Relaxed point defects in CuAlSiSe4 (I-4)

Each is one defect in a periodic cell, named by the atoms that it adds and removes. Nearby atoms may have rearranged, and its site needn't be the most stable one. Unless it was free, the lattice is the bulk crystal's, which may come from another functional.

Al in place of one Cu atom (Al9Cu7Se32Si8, charge +2), loosely relaxed in r2SCAN+rVV10:
56
Lattice="-11.1519 0 0 0 -11.1519 0 -5.5759 -5.5759 10.2643" pbc="T T T"
Al -2.831 -8.311 0.058
Al -8.31 -2.846 0.061
Se -9.72 -9.779 1.366
Se -4.181 -9.767 1.386
Se -6.98 -6.976 1.379
Se -1.394 -6.954 1.383
Se -9.751 -4.205 1.383
Se -4.164 -4.18 1.383
Se -6.958 -1.392 1.391
Se -1.421 -1.385 1.365
Si -8.338 -11.228 2.633
Si -2.808 -11.085 2.632
Si -8.366 -5.594 2.579
Si -2.778 -5.566 2.58
Se -9.765 -6.978 3.747
Se -4.178 -6.965 3.733
Se -12.536 -4.181 3.749
Se -6.971 -4.198 3.738
Se -9.781 -12.572 3.761
Se -4.154 -12.536 3.76
Se -6.996 -9.769 3.758
Se -12.521 -9.74 3.762
Al -5.571 -11.149 5.128
Cu -8.384 -8.365 5.135
Cu -2.786 -8.343 5.121
Al -11.148 -5.58 5.126
Al -5.57 -5.58 5.099
Cu -13.912 -2.79 5.131
Cu -8.363 -2.816 5.117
Al -11.148 -11.155 5.155
Se -12.527 -12.557 6.521
Se -6.953 -12.579 6.492
Se -9.77 -9.757 6.525
Se -4.192 -9.733 6.506
Se -12.538 -6.971 6.506
Se -6.983 -6.953 6.495
Se -9.76 -4.192 6.511
Se -4.163 -4.206 6.498
Si -5.506 -13.921 7.634
Si -5.643 -8.39 7.635
Si -11.138 -13.951 7.691
Si -11.162 -8.361 7.689
Se -12.532 -15.343 8.873
Se -6.964 -15.308 8.892
Se -9.751 -12.553 8.874
Se -15.339 -12.542 8.873
Se -12.554 -9.756 8.872
Se -6.966 -9.769 8.871
Se -15.338 -7.004 8.894
Se -9.772 -6.968 8.873
Al -13.885 -13.901 10.196
Al -8.414 -8.411 10.195
Cu -5.571 -11.151 10.255
Cu -11.146 -11.149 10.255
Cu -11.147 -5.576 10.259
Al -5.572 -5.581 10.256

Al in place of one Cu atom (Al9Cu7Se32Si8, charge +1, atomic moments summing to 0.6 μB), loosely relaxed in r2SCAN+rVV10:
56
Lattice="-11.1519 0 0 0 -11.1519 0 -5.5759 -5.5759 10.2643" pbc="T T T"
Al -11.058 -11.117 0.011
Cu -5.606 -0.011 0.008
Al -2.817 -8.295 0.059
Al -8.321 -2.719 0.06
Se -9.752 -4.179 1.325
Se -1.402 -1.39 1.297
Se -4.176 -9.77 1.362
Se -6.981 -6.966 1.357
Se -1.393 -6.963 1.422
Se -4.178 -4.173 1.404
Se -9.735 -9.708 1.468
Se -6.928 -1.391 1.479
Si -8.377 -5.572 2.536
Si -2.79 -11.112 2.577
Si -2.791 -5.565 2.588
Si -8.334 -11.204 2.656
Se -4.133 -12.573 3.691
Se -12.53 -9.771 3.746
Se -9.758 -6.951 3.732
Se -4.187 -6.964 3.741
Se -12.533 -4.184 3.749
Se -6.977 -4.217 3.732
Se -9.78 -12.564 3.773
Se -6.988 -9.767 3.785
Cu -13.9 -13.926 5.124
Al -5.529 -11.181 5.089
Cu -2.81 -8.377 5.105
Cu -8.374 -8.332 5.137
Al -11.139 -5.574 5.129
Al -5.611 -5.621 5.128
Cu -8.373 -2.843 5.113
Al -11.171 -11.168 5.163
Se -6.934 -12.599 6.453
Se -12.546 -12.548 6.548
Se -4.173 -9.818 6.457
Se -9.796 -9.737 6.493
Se -12.545 -6.982 6.471
Se -6.954 -7 6.534
Se -9.759 -4.2 6.53
Se -4.18 -4.195 6.46
Si -5.503 -13.924 7.63
Si -11.146 -13.953 7.713
Si -5.6 -8.483 7.741
Si -11.177 -8.354 7.685
Se -7.133 -9.928 8.814
Se -12.567 -15.362 8.873
Se -6.939 -15.298 8.912
Se -15.358 -12.551 8.898
Se -9.734 -12.537 8.868
Se -12.575 -9.704 8.901
Se -9.788 -6.986 8.891
Se -15.141 -6.752 8.937
Al -13.906 -13.921 10.216
Cu -11.143 -11.13 10.24
Cu -5.634 -11.132 10.242
Al -8.408 -8.476 10.159

Si in place of one Se atom (Al8Cu8Se31Si9, charge -2), loosely relaxed in r2SCAN+rVV10:
56
Lattice="-11.1519 0 0 0 -11.1519 0 -5.5759 -5.5759 10.2643" pbc="T T T"
Cu -5.583 -11.137 0
Al -8.376 -8.348 0.004
Cu -11.138 -5.57 0.007
Se -4.163 -4.201 1.333
Se -9.756 -9.758 1.367
Se -4.178 -9.755 1.382
Se -1.413 -6.981 1.355
Se -7.008 -6.95 1.388
Se -9.748 -4.169 1.382
Se -7.005 -1.379 1.357
Se -1.441 -1.385 1.382
Si -2.785 -5.573 2.536
Si -8.385 -11.167 2.571
Si -2.794 -11.134 2.598
Si -8.389 -5.56 2.591
Se -9.804 -12.532 3.698
Se -6.964 -9.76 3.69
Se -4.168 -6.945 3.74
Se -12.538 -4.22 3.732
Se -4.211 -12.539 3.76
Se -12.548 -9.807 3.794
Se -9.706 -6.975 3.813
Se -6.972 -4.178 3.769
Cu -8.401 -13.896 5.097
Al -5.61 -11.126 5.115
Cu -13.887 -8.327 5.125
Al -5.558 -5.57 5.127
Cu -2.792 -2.817 5.09
Cu -8.406 -8.478 5.211
Al -11.183 -5.632 5.156
Al -11.02 -11.048 5.269
Se -12.54 -12.586 6.449
Se -6.992 -12.519 6.514
Se -4.206 -9.73 6.48
Se -6.935 -6.978 6.468
Se -9.8 -4.166 6.486
Se -4.188 -4.174 6.513
Si -9.491 -9.894 6.613
Se -12.532 -6.968 6.559
Si -10.982 -8.527 7.545
Si -11.189 -13.931 7.674
Si -5.592 -13.924 7.676
Si -5.563 -8.335 7.692
Se -12.559 -15.306 8.905
Se -6.986 -15.311 8.862
Se -9.799 -12.561 8.889
Se -15.349 -12.547 8.873
Se -12.565 -9.725 8.862
Se -6.924 -9.696 8.927
Se -15.342 -6.963 8.905
Se -9.812 -6.961 8.895
Al -8.401 -13.948 10.248
Cu -11.209 -11.135 10.236
Al -13.921 -8.383 10.237
Al -8.405 -8.307 10.219
Cu -5.611 -16.717 10.262

Si in place of one Cu atom (Al8Cu7Se32Si9, charge +3), relaxed in r2SCAN+rVV10:
56
Lattice="-11.1519 0 0 0 -11.1519 0 -5.5759 -5.5759 10.2643" pbc="T T T"
Cu -5.577 -11.155 0.007
Al -2.84 -8.3 0.105
Al -8.3 -2.854 0.11
Se -9.787 -9.825 1.335
Se -1.355 -1.342 1.332
Se -4.195 -9.764 1.401
Se -6.99 -6.999 1.376
Se -1.374 -6.945 1.384
Se -9.768 -4.208 1.388
Se -4.155 -4.154 1.38
Se -6.942 -1.401 1.413
Si -8.376 -5.607 2.57
Si -2.768 -5.552 2.57
Si -8.353 -11.288 2.658
Si -2.788 -11.022 2.657
Se -9.779 -6.989 3.735
Se -4.167 -6.962 3.709
Se -12.523 -4.17 3.74
Se -6.978 -4.2 3.712
Se -9.81 -12.594 3.789
Se -4.109 -12.518 3.755
Se -7.037 -9.787 3.755
Se -12.491 -9.713 3.791
Al -5.572 -11.153 5.125
Cu -8.402 -8.365 5.134
Cu -2.789 -8.327 5.124
Al -11.146 -5.58 5.13
Al -5.569 -5.58 5.064
Cu -13.894 -2.79 5.134
Cu -8.363 -2.838 5.111
Al -11.149 -11.156 5.197
Se -12.535 -12.56 6.549
Se -6.943 -12.617 6.491
Se -9.764 -9.752 6.549
Se -4.21 -9.699 6.507
Se -12.558 -6.955 6.519
Se -7.01 -6.922 6.469
Se -9.744 -4.206 6.526
Se -4.137 -4.236 6.475
Si -5.45 -13.934 7.601
Si -5.702 -8.375 7.603
Si -11.13 -13.959 7.692
Si -11.171 -8.351 7.686
Se -12.527 -15.354 8.874
Se -6.922 -15.36 8.926
Se -9.731 -12.569 8.878
Se -15.337 -12.535 8.858
Se -6.968 -9.78 8.854
Se -12.572 -9.737 8.877
Se -9.782 -6.957 8.875
Se -15.375 -6.949 8.923
Al -13.881 -13.893 10.16
Cu -11.143 -11.151 10.248
Cu -5.566 -11.148 10.243
Al -8.418 -8.419 10.154
Si -5.572 -5.585 10.248

Si in place of one Cu atom (Al8Cu7Se32Si9, charge +2, atomic moments summing to 0.6 μB), relaxed in r2SCAN+rVV10:
56
Lattice="-11.1519 0 0 0 -11.1519 0 -5.5759 -5.5759 10.2643" pbc="T T T"
Si -11.099 -11.177 0.102
Al -2.821 -8.335 0.071
Al -8.322 -2.831 0.054
Se -4.203 -9.766 1.388
Se -9.66 -9.621 1.441
Se -1.385 -6.96 1.378
Se -6.948 -6.947 1.387
Se -9.756 -4.199 1.376
Se -4.184 -4.192 1.382
Se -1.51 -1.461 1.394
Se -6.97 -1.369 1.373
Si -8.325 -11.177 2.62
Si -2.845 -11.109 2.625
Si -8.357 -5.575 2.572
Si -2.782 -5.575 2.565
Se -9.771 -12.534 3.736
Se -12.539 -9.765 3.739
Se -9.755 -6.959 3.744
Se -4.171 -6.967 3.736
Se -12.544 -4.19 3.742
Se -6.973 -4.179 3.742
Se -4.173 -12.557 3.769
Se -6.969 -9.769 3.786
Al -11.156 -11.155 5.146
Cu -8.386 -8.361 5.128
Cu -2.786 -8.363 5.113
Al -11.15 -5.577 5.126
Al -5.575 -5.581 5.09
Cu -13.908 -2.795 5.132
Cu -8.374 -2.8 5.109
Al -5.576 -11.176 5.154
Se -12.53 -12.554 6.52
Se -6.955 -12.609 6.523
Se -9.776 -9.754 6.511
Se -4.195 -9.744 6.511
Se -12.548 -6.977 6.494
Se -6.988 -6.948 6.489
Se -9.75 -4.193 6.507
Se -4.16 -4.216 6.491
Si -5.655 -8.395 7.623
Si -11.135 -13.953 7.677
Si -5.487 -13.942 7.654
Si -11.171 -8.363 7.678
Se -15.336 -7.003 8.844
Se -6.931 -15.363 8.922
Se -12.53 -15.331 8.866
Se -9.741 -12.577 8.878
Se -15.33 -12.537 8.873
Se -6.974 -9.774 8.864
Se -12.557 -9.749 8.877
Se -9.784 -6.97 8.856
Al -13.84 -13.86 10.198
Cu -11.133 -11.151 10.236
Cu -5.57 -11.15 10.247
Al -8.454 -8.434 10.177
Cu -11.147 -5.572 10.245

One interstitial Cu atom (Al16Cu17Se64Si16, charge +1), relaxed in r2SCAN+rVV10:
113
Lattice="0 -11.1519 -10.2643 -11.1519 0 -10.2643 11.1519 0 -10.2643" pbc="T T T"
Se -1.421 -9.789 -27.031
Al -5.614 -11.131 -25.602
Se -4.191 -9.752 -24.274
Se 1.377 -9.747 -24.297
Se -1.38 -6.982 -24.294
Si -0.001 -8.365 -23.097
Se -6.958 -9.745 -21.899
Se -1.384 -9.744 -21.899
Se 4.174 -9.739 -21.922
Se -4.172 -6.992 -21.922
Se 1.384 -6.988 -21.9
Se -1.389 -4.177 -21.919
Cu 5.619 -11.106 -20.584
Al -2.794 -8.374 -20.525
Al 2.793 -8.357 -20.526
Cu 0.006 -5.569 -20.536
Cu 5.578 -5.577 -20.526
Al 2.785 -2.79 -20.517
Se -4.143 -4.236 -19.255
Se 1.414 -9.78 -19.16
Se -1.416 -6.947 -19.163
Se -1.413 -1.4 -19.153
Se -9.753 -9.757 -19.141
Se -4.174 -9.759 -19.142
Se 6.98 -9.762 -19.147
Se -6.982 -6.965 -19.149
Se 4.171 -6.968 -19.147
Se 1.406 -4.191 -19.144
Si -2.791 -11.15 -17.959
Si 8.374 -11.146 -17.991
Si 2.79 -5.579 -17.959
Si 2.785 -0.002 -17.965
Si 2.774 -11.138 -17.935
Si -2.775 -5.592 -17.935
Se -6.977 -9.773 -16.78
Se -1.395 -9.768 -16.779
Se 4.188 -9.778 -16.774
Se -4.188 -6.952 -16.773
Se 1.397 -6.963 -16.778
Se 6.978 -6.957 -16.779
Se -9.73 -6.943 -16.765
Se -1.394 -4.199 -16.776
Se 4.179 -4.198 -16.777
Se 1.395 -1.386 -16.781
Se -7.02 -4.217 -16.669
Se -4.135 -1.361 -16.67
Al -5.576 -11.15 -15.405
Al -0.011 -11.143 -15.386
Cu -8.353 -8.366 -15.401
Cu -2.782 -8.361 -15.406
Cu 2.786 -8.368 -15.404
Cu 8.357 -8.364 -15.403
Al 0.011 -5.588 -15.387
Al 5.576 -5.581 -15.404
Cu -2.741 -2.829 -15.355
Cu 2.79 -2.789 -15.411
Al 0.006 -0.009 -15.4
Al -5.539 -5.599 -15.337
Se 1.382 -9.754 -14.017
Se -4.197 -9.745 -14.03
Se -6.963 -6.974 -14.005
Se -1.384 -6.974 -14.014
Se 4.195 -6.982 -14.027
Se -9.778 -4.188 -14.006
Se -4.182 -4.173 -13.991
Se 1.381 -4.168 -14.025
Se 6.958 -4.177 -14.03
Se -6.973 -1.401 -13.988
Se -1.377 -1.387 -14.003
Se 4.192 -1.399 -14.028
Si 5.575 -2.789 -12.858
Si -5.573 -8.366 -12.83
Si 0 -8.364 -12.829
Si 5.572 -8.364 -12.83
Si -5.577 -2.788 -12.803
Si -0.003 -2.792 -12.831
Se 4.19 -4.183 -11.669
Se 1.389 -1.403 -11.656
Se 6.963 -1.396 -11.67
Se -1.39 -9.747 -11.641
Se -4.192 -6.985 -11.636
Se 1.392 -6.982 -11.643
Se -6.965 -4.171 -11.631
Se -1.382 -4.169 -11.63
Se -9.769 -1.411 -11.63
Se -4.186 -1.408 -11.632
Cu 0 -11.149 -10.264
Al -2.779 -8.356 -10.267
Al 2.779 -8.374 -10.269
Cu 0.005 -5.581 -10.264
Cu 5.54 -5.623 -10.319
Al -2.785 -2.789 -10.254
Al 2.763 -2.824 -10.323
Al 8.388 -2.755 -10.323
Cu -5.573 0 -10.261
Cu -0.001 -0.009 -10.272
Se 4.141 -1.34 -8.993
Se -1.401 -6.968 -8.879
Se -4.17 -4.187 -8.883
Se 1.41 -4.174 -8.885
Se -6.984 -1.388 -8.886
Se -1.408 -1.384 -8.884
Si -2.786 -5.575 -7.7
Si 2.776 -5.584 -7.727
Cu 5.571 -2.79 -7.707
Se -1.394 -4.193 -6.516
Se -4.177 -1.381 -6.511
Se 1.394 -1.381 -6.511
Al -0.007 -5.571 -5.135
Cu -2.785 -2.788 -5.145
Cu 2.74 -2.746 -5.087
Se -1.383 -1.406 -3.756
Si 0.001 -2.786 -2.566

Si in place of one Al atom (Al15Cu16Se64Si17, charge +1), relaxed in r2SCAN+rVV10:
112
Lattice="0 -11.1519 -10.2643 -11.1519 0 -10.2643 11.1519 0 -10.2643" pbc="T T T"
Se -1.359 -9.813 -26.988
Si -0.001 -11.15 -25.661
Cu -2.791 -8.373 -25.663
Se -4.199 -9.758 -24.282
Se 1.337 -9.793 -24.335
Se -1.391 -6.977 -24.293
Si -0.055 -8.368 -23.084
Si 5.567 -8.369 -23.095
Se -1.408 -9.761 -21.896
Se 4.183 -9.754 -21.9
Se -6.97 -9.741 -21.902
Se -4.186 -6.984 -21.907
Se 1.387 -7.02 -21.937
Se -1.382 -4.177 -21.915
Cu 5.593 -11.146 -20.523
Al -2.808 -8.364 -20.513
Al 2.786 -8.376 -20.518
Cu 0.007 -5.592 -20.549
Al -2.787 -2.806 -20.54
Se -9.763 -9.745 -19.157
Se -6.983 -6.964 -19.152
Se -1.41 -6.966 -19.155
Se 4.158 -6.954 -19.16
Se 1.396 -4.185 -19.159
Se -1.389 -1.403 -19.16
Se -4.18 -9.768 -19.138
Se 1.398 -9.759 -19.142
Se 7.014 -9.761 -19.121
Se -4.17 -4.184 -19.149
Si -8.367 -11.101 -17.975
Si -2.79 -5.576 -17.965
Si 2.781 -5.57 -17.964
Si -2.787 -0.05 -17.976
Se -6.978 -9.766 -16.763
Se -1.4 -9.771 -16.771
Se 4.179 -9.769 -16.783
Se -9.762 -6.954 -16.775
Se -4.173 -6.958 -16.775
Se 1.404 -6.952 -16.767
Se 6.976 -6.961 -16.772
Se -6.98 -4.195 -16.777
Se -1.389 -4.198 -16.778
Se 4.176 -4.192 -16.774
Se -4.173 -1.386 -16.761
Se 1.358 -1.339 -16.72
Al 5.563 -11.143 -15.396
Cu -8.371 -8.359 -15.407
Cu -2.782 -8.359 -15.401
Cu 2.794 -8.366 -15.403
Al -5.576 -5.575 -15.406
Al -0.009 -5.587 -15.394
Al 5.575 -5.576 -15.382
Cu -2.775 -2.79 -15.408
Cu 2.794 -2.777 -15.4
Se -1.338 -1.355 -14.069
Se -4.2 -9.744 -14.027
Se 1.382 -9.748 -14.024
Se -6.964 -6.975 -14.018
Se -1.386 -6.971 -14.009
Se 4.191 -6.977 -14.014
Se -9.768 -4.177 -14.011
Se -4.189 -4.171 -14.021
Se 1.388 -4.171 -14.032
Se 6.958 -4.17 -14.017
Se -6.955 -1.402 -14.022
Se 4.196 -1.389 -14.015
Si -0.001 -8.367 -12.835
Si 5.574 -8.363 -12.827
Si -5.569 -2.781 -12.831
Si 0.052 -2.784 -12.818
Si 5.575 -2.788 -12.828
Se 1.382 -6.976 -11.653
Se -1.388 -4.133 -11.67
Se -9.761 -1.403 -11.651
Se -1.391 -9.75 -11.648
Se -4.197 -6.995 -11.636
Se -6.954 -4.158 -11.635
Se 4.187 -4.168 -11.639
Se -4.182 -1.396 -11.638
Se 1.409 -1.391 -11.634
Se 6.97 -1.411 -11.641
Al -2.777 -8.364 -10.273
Al 2.786 -8.345 -10.276
Cu -5.574 -5.575 -10.27
Cu -0.003 -5.559 -10.284
Cu 5.578 -5.576 -10.269
Al -8.375 -2.787 -10.274
Al -2.788 -2.775 -10.254
Cu -5.588 -0.005 -10.257
Cu 0.002 0 -10.261
Al 2.807 -2.787 -10.248
Se -1.398 -6.962 -8.896
Se -4.161 -4.193 -8.892
Se 1.408 -4.181 -8.887
Se -7.017 -1.386 -8.861
Se -1.401 -1.388 -8.88
Se 4.178 -1.379 -8.877
Si -2.784 -5.581 -7.7
Si 2.787 -5.576 -7.701
Si -2.786 0.001 -7.694
Si 2.783 0 -7.694
Se -1.405 -4.201 -6.504
Se -4.179 -1.384 -6.517
Se 1.401 -1.382 -6.504
Al 0.007 -5.564 -5.129
Cu -2.789 -2.785 -5.139
Cu 2.787 -2.791 -5.136
Al -5.565 -0.008 -5.132
Al 0 0.001 -5.131
Se -1.384 -1.399 -3.757
Si -0.002 -2.785 -2.572
Cu 0.002 0 -0.016

One Cu vacancy (Al16Cu15Se64Si16, charge -1), relaxed in r2SCAN+rVV10:
111
Lattice="0 -11.1519 -10.2643 -11.1519 0 -10.2643 11.1519 0 -10.2643" pbc="T T T"
Se -1.426 -9.799 -27.052
Se -4.196 -9.751 -24.288
Se 1.379 -9.758 -24.294
Se -1.379 -6.984 -24.295
Si -5.575 -8.367 -23.089
Si 0 -8.371 -23.105
Si 0.029 -2.791 -23.044
Se -6.959 -9.729 -21.891
Se -1.39 -9.745 -21.905
Se 4.184 -9.745 -21.911
Se -4.184 -6.984 -21.902
Se 1.383 -6.993 -21.907
Se -1.406 -4.18 -21.904
Cu 5.579 -11.148 -20.534
Al -8.39 -8.379 -20.497
Al -2.785 -8.363 -20.524
Al 2.788 -8.367 -20.531
Cu -0.004 -5.574 -20.536
Al -2.762 -2.774 -20.498
Se -9.745 -9.864 -19.262
Se -1.409 -1.286 -19.262
Se -4.162 -9.767 -19.15
Se 1.405 -9.763 -19.15
Se 6.97 -9.749 -19.153
Se -6.986 -6.96 -19.152
Se 4.168 -6.967 -19.156
Se -4.167 -4.19 -19.151
Se 1.418 -4.191 -19.166
Se -1.408 -6.965 -19.145
Si -2.782 -11.151 -17.954
Si -8.358 -11.118 -18.013
Si -8.364 -5.58 -17.96
Si -2.791 -5.573 -17.96
Si 2.782 -5.577 -17.971
Se -6.964 -9.773 -16.773
Se -1.393 -9.774 -16.764
Se 4.167 -9.777 -16.762
Se -9.756 -6.965 -16.783
Se -4.174 -6.955 -16.765
Se 1.398 -6.955 -16.77
Se 6.977 -6.95 -16.774
Se -6.98 -4.198 -16.766
Se -1.397 -4.188 -16.783
Se 4.173 -4.203 -16.775
Se -4.19 -1.38 -16.772
Se 1.424 -1.355 -16.788
Al -5.573 -11.145 -15.389
Cu -8.362 -8.368 -15.41
Cu -2.782 -8.364 -15.393
Cu 2.778 -8.365 -15.393
Cu 8.365 -8.375 -15.414
Al -11.145 -5.578 -15.398
Al -5.576 -5.576 -15.394
Al -0.008 -5.575 -15.398
Al 5.575 -5.576 -15.397
Cu -2.789 -2.784 -15.41
Cu 2.787 -2.777 -15.415
Al -5.581 -0.007 -15.389
Al 0 -0.001 -15.422
Se -4.185 -9.755 -14.006
Se 1.358 -9.728 -14.007
Se -6.956 -6.979 -14.024
Se -1.381 -6.966 -14.016
Se 4.2 -6.977 -14.02
Se -9.773 -4.184 -14.016
Se -4.198 -4.171 -14.025
Se 1.377 -4.166 -14.032
Se 6.949 -4.173 -14.021
Se -6.97 -1.395 -14.005
Se -1.38 -1.393 -14.028
Se 4.194 -1.4 -14.023
Si -5.573 -8.364 -12.832
Si -0.032 -8.361 -12.78
Si -5.582 -2.789 -12.831
Si -0.002 -2.782 -12.84
Si 5.572 -2.785 -12.825
Se -4.19 -6.992 -11.637
Se 1.404 -6.975 -11.638
Se -6.965 -4.161 -11.637
Se -1.385 -4.161 -11.642
Se 4.183 -4.169 -11.636
Se -4.186 -1.409 -11.648
Se 1.388 -1.408 -11.642
Se 6.958 -1.424 -11.627
Se -1.28 -9.752 -11.529
Se -9.875 -1.401 -11.529
Al -2.769 -8.397 -10.294
Cu -5.576 -5.576 -10.274
Cu 0.006 -5.579 -10.271
Cu 5.577 -5.576 -10.265
Al -8.385 -2.755 -10.294
Al -2.789 -2.785 -10.267
Al 2.784 -2.789 -10.259
Cu -5.578 -0.005 -10.269
Cu 0.001 0 -10.27
Se -1.42 -6.959 -8.903
Se -4.17 -4.184 -8.892
Se 1.407 -4.185 -8.88
Se -6.972 -1.403 -8.89
Se -1.407 -1.388 -8.887
Se 4.16 -1.383 -8.886
Si -2.785 -5.576 -7.707
Si 2.779 -0.003 -7.689
Si 8.355 -0.034 -7.748
Se -1.4 -4.199 -6.506
Se -4.169 -1.376 -6.498
Se 1.392 -1.38 -6.498
Cu -2.777 -2.787 -5.129
Cu 2.784 -2.789 -5.128
Al -0.001 -0.001 -5.103
Se -1.361 -1.423 -3.741

Al in place of one Si atom (Al17Cu16Se64Si15, charge -1), relaxed in r2SCAN+rVV10:
112
Lattice="0 -11.1519 -10.2643 -11.1519 0 -10.2643 11.1519 0 -10.2643" pbc="T T T"
Si -2.774 -11.148 -28.215
Se -1.395 -9.782 -27.025
Al -5.573 -11.149 -25.654
Al 0.057 -11.142 -25.654
Cu 2.786 -8.388 -25.682
Se 1.437 -9.813 -24.308
Se -4.196 -9.737 -24.302
Se -1.442 -6.912 -24.307
Si -5.57 -8.366 -23.092
Al -0.002 -8.364 -23.093
Si 5.566 -8.362 -23.09
Si -0.003 -2.796 -23.096
Se -1.452 -9.801 -21.876
Se -6.965 -9.749 -21.906
Se 4.192 -9.723 -21.878
Se -4.193 -7.008 -21.88
Se 1.451 -6.929 -21.878
Se -1.376 -4.17 -21.888
Cu -0.025 -11.151 -20.515
Cu -5.556 -11.145 -20.535
Al -8.361 -8.373 -20.522
Al -2.778 -8.423 -20.526
Al 8.359 -8.358 -20.52
Al 2.775 -8.307 -20.528
Cu -5.573 -5.578 -20.53
Cu 0.026 -5.577 -20.516
Cu 5.559 -5.583 -20.535
Al -2.787 -2.793 -20.531
Al 2.783 -2.798 -20.524
Se 1.411 -9.76 -19.161
Se -6.994 -6.956 -19.152
Se -1.417 -6.964 -19.164
Se -1.413 -1.388 -19.159
Se -9.743 -9.766 -19.145
Se -4.194 -9.758 -19.104
Se 6.99 -9.77 -19.148
Se 4.187 -6.966 -19.108
Se -4.167 -4.187 -19.146
Se 1.418 -4.177 -19.12
Si 2.78 -11.137 -17.972
Si -2.785 -5.591 -17.972
Si 2.806 -5.567 -17.949
Se -6.967 -9.788 -16.798
Se -1.404 -9.778 -16.775
Se 4.176 -9.778 -16.767
Se -4.178 -6.952 -16.765
Se 1.403 -6.952 -16.774
Se -9.757 -6.949 -16.757
Se 6.965 -6.942 -16.799
Se -6.976 -4.203 -16.776
Se -1.406 -4.207 -16.771
Se 4.184 -4.182 -16.75
Se -4.177 -1.376 -16.773
Se 1.395 -1.401 -16.814
Cu -2.79 -8.369 -15.401
Cu 2.793 -8.359 -15.401
Cu 8.371 -8.338 -15.422
Al -5.582 -5.58 -15.389
Al 0.006 -5.574 -15.398
Al 5.584 -5.579 -15.394
Al 11.092 -5.587 -15.39
Cu -2.786 -2.787 -15.403
Cu 2.783 -2.77 -15.398
Cu 8.372 -2.807 -15.397
Al 5.564 0.001 -15.392
Se -4.205 -9.75 -14.017
Se 1.373 -9.748 -14.028
Se -6.961 -6.987 -14.032
Se -1.378 -6.977 -14.024
Se 4.199 -6.973 -14.013
Se -9.794 -4.168 -14.045
Se -4.2 -4.172 -14.021
Se 1.383 -4.175 -14.018
Se 6.961 -4.185 -14.005
Se -6.958 -1.401 -14.019
Se -1.362 -1.405 -14.04
Se 4.185 -1.389 -14.001
Si -0.002 -8.364 -12.829
Si -5.578 -2.787 -12.824
Si 0 -2.782 -12.832
Si 5.573 -2.789 -12.835
Se -6.974 -4.173 -11.651
Se -4.178 -1.404 -11.654
Se -1.387 -9.739 -11.631
Se -4.187 -6.982 -11.641
Se 1.387 -6.991 -11.633
Se -1.39 -4.164 -11.642
Se 4.189 -4.167 -11.636
Se -9.763 -1.415 -11.642
Se 1.375 -1.409 -11.623
Se 6.961 -1.411 -11.639
Cu -0.003 -5.575 -10.268
Al -2.787 -2.78 -10.262
Al 2.784 -2.785 -10.265
Cu -11.146 -0.002 -10.267
Cu 5.576 0.001 -10.265
Se -1.413 -6.959 -8.884
Se -4.186 -4.179 -8.906
Se 1.409 -4.187 -8.889
Se -6.971 -1.393 -8.91
Se -1.425 -1.395 -8.859
Se 4.162 -1.386 -8.884
Si -2.799 -5.557 -7.709
Si 2.771 -5.582 -7.686
Si -8.357 -0.019 -7.709
Si -2.811 -0.009 -7.684
Se -1.396 -4.177 -6.551
Se -4.186 -1.396 -6.482
Se 1.404 -1.372 -6.507
Cu 2.788 -2.79 -5.141
Al -0.009 -0.005 -5.134
Se -1.387 -1.398 -3.75
